Relaxed structures from a DFT study of Br on O's site at the I1 stacking fault on (0001) in ZnO (P63mc)

They can include metastable forms and reference structures, such as a clean host or a free molecule. Learned potentials proposed many of the starting structures, and made any amorphous part.

A guest at one site (BrO107Zn108, charge +1), relaxed in r2SCAN:
216
Lattice="9.7068 -5.6042 0 0 11.2085 0 -1.6178 0.934 23.4646" pbc="T T T"
O 4.854 -2.802 1.934
Br 1.619 2.802 1.893
O 8.09 2.802 1.934
O 8.014 -2.809 1.959
O 3.28 -0.062 1.959
O 6.489 -0.01 1.962
O 4.93 2.796 1.959
O 6.454 5.594 1.962
O -0.032 5.673 1.958
O 3.268 5.673 1.959
O 1.618 8.427 1.962
O -0.043 11.146 1.959
Zn 4.911 -0.982 2.604
Zn 1.618 -0.917 2.602
Zn 8.104 -0.942 2.602
Zn 6.542 1.842 2.604
Zn 8.032 4.623 2.604
Zn 4.839 4.662 2.602
Zn 6.402 7.446 2.604
Zn -0.012 7.546 2.604
Zn 3.249 7.546 2.604
Zn 9.334 -3.951 2.765
Zn 3.609 1.653 2.765
Zn 1.618 5.101 2.765
O 1.618 -0.929 4.578
O 4.857 -0.936 4.578
O 8.093 -0.936 4.577
O 6.475 1.867 4.578
O 4.85 4.668 4.578
O 8.086 4.668 4.578
O 0 7.476 4.578
O 3.237 7.476 4.578
O 6.468 7.471 4.578
O -0.034 1.848 4.65
O 3.271 1.848 4.651
O 1.618 4.71 4.65
Zn 4.854 -2.802 5.234
Zn 6.472 0 5.224
Zn 1.618 2.802 5.203
Zn 8.089 2.802 5.234
Zn 6.471 5.604 5.224
Zn 1.618 8.407 5.224
Zn 8.054 -2.781 5.268
Zn 3.236 -0.041 5.268
Zn 4.889 2.823 5.268
Zn -0.035 5.624 5.268
Zn 3.271 5.625 5.268
Zn 0 11.168 5.268
O 4.854 -2.802 7.197
O 8.081 -2.798 7.221
O 3.235 -0.009 7.222
O 6.472 -0.001 7.191
O 1.617 2.802 7.174
O 4.861 2.807 7.222
O 8.089 2.802 7.197
O -0.008 5.608 7.221
O 3.242 5.609 7.221
O 6.471 5.604 7.191
O 1.617 8.406 7.191
O -0.001 11.2 7.221
Zn 4.862 -0.936 7.846
Zn 0.004 1.871 7.833
Zn 3.231 1.871 7.831
Zn 6.477 1.861 7.846
Zn 1.617 4.666 7.832
Zn 8.08 4.667 7.846
Zn 0.002 7.48 7.846
Zn 3.234 7.481 7.846
Zn 6.465 7.466 7.846
Zn 8.081 -0.93 7.857
Zn 4.861 4.675 7.856
Zn 1.617 10.265 7.856
O 4.856 -0.933 9.81
O 8.087 -0.933 9.819
O 0.001 1.869 9.801
O 3.232 1.87 9.8
O 6.471 1.865 9.81
O 1.617 4.668 9.801
O 4.855 4.673 9.817
O 8.087 4.668 9.81
O 0.001 7.473 9.81
O 3.236 7.475 9.81
O 6.471 7.471 9.81
O 1.616 10.271 9.817
Zn 4.854 -2.801 10.443
Zn 8.091 -2.804 10.442
Zn -0.002 0.003 10.44
Zn 3.235 0.003 10.436
Zn 1.616 2.803 10.441
Zn 4.85 2.8 10.436
Zn 8.088 2.8 10.443
Zn 0.003 5.603 10.442
Zn 3.231 5.604 10.44
Zn 6.473 5.605 10.448
Zn 1.618 8.404 10.448
Zn 6.471 0 10.452
O 4.855 -2.8 12.417
O 8.091 -2.802 12.418
O -0.002 0.003 12.417
O 3.233 0.002 12.412
O 6.472 -0.001 12.425
O 1.615 2.803 12.416
O 4.85 2.803 12.412
O 8.088 2.799 12.417
O 0 5.602 12.418
O 3.232 5.603 12.417
O 6.473 5.605 12.42
O 1.618 8.403 12.42
Zn 8.089 -4.668 13.048
Zn 3.236 -1.866 13.037
Zn 6.474 -1.871 13.047
Zn 1.617 0.936 13.043
Zn 4.851 0.935 13.035
Zn 8.093 0.933 13.047
Zn 3.233 3.735 13.043
Zn 6.469 3.734 13.037
Zn 1.615 6.536 13.048
Zn 4.851 6.538 13.035
Zn -0.001 9.341 13.035
Zn -0.001 3.736 13.051
O 8.087 -4.666 15.023
O 3.235 -1.868 15.01
O 6.473 -1.873 15.022
O 1.619 0.938 15.019
O 4.851 0.934 15.008
O 8.093 0.933 15.022
O -0.001 3.736 15.029
O 3.232 3.732 15.019
O 6.47 3.735 15.01
O 1.612 6.537 15.023
O 4.852 6.538 15.007
O -0.001 9.34 15.007
Zn 3.238 -0.001 15.63
Zn 6.467 0.001 15.622
Zn 1.616 2.802 15.649
Zn 4.855 2.799 15.63
Zn 8.089 2.807 15.629
Zn 3.238 5.605 15.623
Zn 6.466 5.602 15.629
Zn 1.616 8.411 15.629
Zn 4.849 8.403 15.629
Zn 0 11.205 15.623
Zn 8.09 -2.801 15.652
Zn -0.001 5.602 15.652
O 8.091 -2.801 17.639
O 3.243 -0.004 17.606
O 6.464 0.004 17.599
O 1.615 2.803 17.637
O 4.86 2.797 17.606
O 8.089 2.811 17.606
O 0 5.601 17.639
O 3.242 5.608 17.599
O 6.462 5.6 17.606
O 1.616 8.415 17.606
O 4.845 8.401 17.606
O 0 11.201 17.6
Zn 3.235 -1.868 18.231
Zn 6.453 -1.859 18.206
Zn 1.619 0.915 18.206
Zn 4.852 0.935 18.234
Zn 8.072 0.945 18.206
Zn 3.252 3.745 18.206
Zn 6.471 3.736 18.231
Zn 1.633 6.549 18.206
Zn 4.854 6.539 18.234
Zn 8.087 6.519 18.206
Zn 0 9.339 18.234
Zn 0 3.736 18.256
O 3.235 -1.868 20.212
O 6.44 -1.851 20.187
O 1.619 0.898 20.188
O 4.851 0.935 20.215
O 8.058 0.953 20.187
O 6.471 3.736 20.212
O 3.267 3.753 20.187
O 4.856 6.54 20.215
O 8.088 6.503 20.187
O 1.648 6.557 20.187
O 0 9.338 20.215
O 0 3.736 20.279
Zn 8.021 -2.841 20.726
Zn 1.685 2.763 20.727
Zn 0 5.682 20.726
Zn 3.243 -0.007 20.833
Zn 6.466 0.003 20.838
Zn 4.863 2.799 20.833
Zn 8.087 2.812 20.832
Zn 3.24 5.607 20.838
Zn 6.464 5.597 20.833
Zn 1.62 8.416 20.833
Zn 4.844 8.403 20.832
Zn 0 11.203 20.838
O 8.037 -2.832 22.724
O 1.67 2.772 22.725
O 0 5.664 22.724
O 0 0.018 22.826
O 3.247 0.001 22.815
O 6.487 -0.009 22.826
O 4.858 2.793 22.815
O 8.096 2.811 22.814
Zn 0 3.736 22.843
O 3.22 5.595 22.826
O 6.461 5.605 22.815
O 1.612 8.415 22.815
O 4.849 8.397 22.815
Zn 3.236 -1.868 23.417
Zn 6.465 -1.879 23.432
Zn 1.631 0.934 23.433
Zn 4.864 0.928 23.439
Zn 3.242 3.726 23.433
Zn 6.472 3.736 23.417
Zn -1.611 6.549 23.432
Zn 1.612 6.549 23.432
Zn 4.843 6.532 23.439
Zn 8.077 6.539 23.432
Zn 0 9.353 23.439

A guest at one site (BrO107Zn108, charge +1), relaxed in r2SCAN:
216
Lattice="9.7068 -5.6042 0 0 11.2085 0 -1.6178 0.934 23.4646" pbc="T T T"
Zn 3.235 -0.431 0.159
Zn 1.244 3.017 0.158
Zn 5.225 3.017 0.159
O 8.084 -2.801 1.971
O 0.003 0.001 1.971
O 3.234 -0.041 2.045
O 6.466 0.001 1.971
O 1.582 2.821 2.044
O 4.887 2.822 2.045
O 8.092 2.803 1.971
O -0.004 5.606 1.971
O 3.235 5.599 1.971
O 6.473 5.606 1.971
O 1.616 8.402 1.971
O 4.853 8.402 1.971
Zn 8.088 -0.935 2.617
Zn 3.234 1.868 2.596
Zn 8.088 4.67 2.617
Zn -0.001 7.471 2.627
Zn 3.235 7.471 2.617
Zn 6.47 7.472 2.627
Zn 4.888 -0.955 2.662
Zn -0.036 1.847 2.661
Zn 6.506 1.847 2.662
Zn 1.617 4.71 2.661
Zn 4.852 4.711 2.662
Zn 1.581 10.253 2.662
O 6.471 -3.737 4.59
O 4.86 -0.939 4.615
O 8.088 -0.935 4.584
O -0.008 1.864 4.614
O 3.234 1.868 4.567
O 6.478 1.863 4.615
O 1.617 4.678 4.614
O 4.853 4.679 4.615
O 8.089 4.67 4.584
O -0.001 7.471 4.59
O 3.235 7.471 4.584
O 1.609 10.269 4.615
Zn 8.082 -2.797 5.239
Zn 3.235 0.005 5.224
Zn 6.478 -0.005 5.249
Zn 1.621 2.799 5.227
Zn 4.848 2.799 5.224
Zn 8.095 2.808 5.239
Zn -0.009 5.606 5.239
Zn 3.234 5.612 5.249
Zn 6.479 5.607 5.239
Zn 1.619 8.397 5.239
Zn 4.851 8.397 5.239
Zn -0.008 11.204 5.249
O 8.089 -2.801 7.203
O -0.002 0.001 7.211
O 3.235 0.003 7.193
O 6.473 -0.001 7.211
O 1.619 2.801 7.195
O 4.85 2.801 7.193
O 8.091 2.804 7.203
O -0.002 5.603 7.203
O 3.234 5.605 7.211
O 6.474 5.605 7.204
O 1.618 8.403 7.204
O 4.852 8.403 7.203
Zn 6.472 -3.735 7.836
Zn 1.621 -0.933 7.829
Zn 4.849 -0.934 7.829
Zn 8.091 -0.935 7.841
Zn 0.002 1.871 7.836
Zn 3.234 1.868 7.835
Zn 6.468 1.872 7.829
Zn 1.616 4.666 7.836
Zn 4.854 4.667 7.829
Zn 8.089 4.67 7.84
Zn 0 7.471 7.836
Zn 3.236 7.472 7.84
O 6.474 -3.733 9.805
O 1.619 -0.933 9.8
O 4.849 -0.932 9.799
O 8.09 -0.934 9.808
O 0.002 1.87 9.807
O 3.234 1.87 9.805
O 6.468 1.872 9.799
O 1.618 4.668 9.807
O 4.854 4.67 9.8
O 8.092 4.671 9.808
O 0 7.469 9.805
O 3.237 7.47 9.808
Zn 4.854 -2.8 10.426
Zn 8.092 -2.801 10.436
Zn 0.004 0.001 10.432
Zn 3.233 0.001 10.432
Zn 6.469 0.002 10.42
Zn 1.619 2.802 10.441
Zn 4.852 2.804 10.432
Zn 8.088 2.801 10.426
Zn 0.001 5.602 10.436
Zn 3.237 5.601 10.432
Zn 6.471 5.605 10.423
Zn 1.617 8.407 10.423
O 4.854 -2.8 12.404
O 8.092 -2.798 12.416
O 0.005 0.001 12.413
O 3.231 0.001 12.413
O 6.471 0.001 12.398
O 1.618 2.803 12.423
O 4.851 2.807 12.413
O 8.089 2.802 12.404
O -0.001 5.601 12.416
O 3.238 5.6 12.413
O 6.471 5.605 12.4
O 1.618 8.408 12.4
Zn 6.468 -1.863 13.023
Zn 1.618 0.936 13.044
Zn 4.856 0.933 13.016
Zn 8.085 0.936 13.023
Zn 0.002 3.736 13.045
Zn 3.235 3.736 13.044
Zn 6.475 3.74 13.023
Zn 1.619 6.542 13.017
Zn 4.858 6.541 13.023
Zn 8.087 6.537 13.017
Zn 0 9.337 13.023
Zn 3.235 9.337 13.023
O 6.464 -1.862 15
O 1.618 0.938 15.031
O 4.86 0.931 14.992
O 8.081 0.938 15
O 0.003 3.735 15.032
O 3.233 3.736 15.031
O 6.478 3.742 15
O 1.618 6.547 14.993
O 4.861 6.543 15
O 8.082 6.535 14.993
O 0.001 9.332 15
O 3.235 9.333 15
Zn 4.853 -2.801 15.624
Zn 8.072 -2.81 15.599
Zn 3.252 -0.01 15.6
Zn 6.472 0 15.628
Zn 1.618 2.803 15.649
Zn 4.871 2.794 15.6
Zn 8.089 2.803 15.624
Zn -0.001 5.624 15.599
Zn 3.237 5.624 15.6
Zn 6.47 5.605 15.627
Zn 1.618 8.408 15.627
Zn -0.016 11.199 15.6
O 4.853 -2.801 17.605
O 8.058 -2.818 17.581
O 3.266 -0.018 17.581
O 6.473 -0.001 17.609
O 4.884 2.786 17.581
O 8.089 2.803 17.605
O -0.001 5.641 17.581
O 3.236 5.64 17.581
O 6.469 5.604 17.608
O 1.618 8.41 17.608
O -0.03 11.19 17.581
O 1.618 2.803 17.672
Zn 1.618 0.857 18.12
Zn -0.068 3.776 18.12
Zn 3.303 3.776 18.12
Zn 6.461 -1.864 18.226
Zn 4.858 0.932 18.232
Zn 8.081 0.942 18.226
Zn 6.481 3.74 18.226
Zn 1.618 6.545 18.231
Zn 4.861 6.546 18.226
Zn 8.084 6.536 18.231
Zn -0.002 9.331 18.226
Zn 3.238 9.331 18.226
O 1.617 0.874 20.118
O -0.053 3.766 20.118
O 3.287 3.766 20.118
O 8.104 -4.661 20.219
O 6.466 -1.858 20.208
O 4.837 0.943 20.22
O 8.077 0.933 20.208
Zn 1.617 2.802 20.236
O 6.475 3.746 20.208
O 1.617 6.521 20.219
O 4.864 6.537 20.208
O 0.005 9.332 20.208
O 3.229 9.332 20.208
Zn 4.853 -2.802 20.81
Zn 8.082 -2.791 20.825
Zn 3.229 -0.011 20.826
Zn 6.46 0.006 20.833
Zn 4.859 2.813 20.826
Zn 8.088 2.802 20.81
Zn -0.013 5.604 20.825
Zn 3.247 5.604 20.826
Zn 6.481 5.61 20.833
Zn 1.617 8.394 20.833
Zn 0.006 11.198 20.826
O 4.852 -2.803 22.791
O 8.012 -2.796 22.817
O 3.267 -0.069 22.817
O 6.453 0.01 22.82
Br 1.617 2.802 22.752
O 4.928 2.808 22.817
O 8.088 2.802 22.791
O 6.488 5.614 22.82
O -0.044 5.666 22.817
O 3.278 5.666 22.817
O 1.617 8.386 22.82
O -0.033 11.139 22.817
Zn 6.4 -1.843 23.462
Zn -1.604 0.942 23.46
Zn 4.838 0.942 23.46
Zn 8.031 0.981 23.462
Zn 6.54 3.762 23.462
Zn 1.617 6.521 23.46
Zn 4.91 6.585 23.462
Zn -0.013 9.266 23.462
Zn 3.247 9.266 23.462
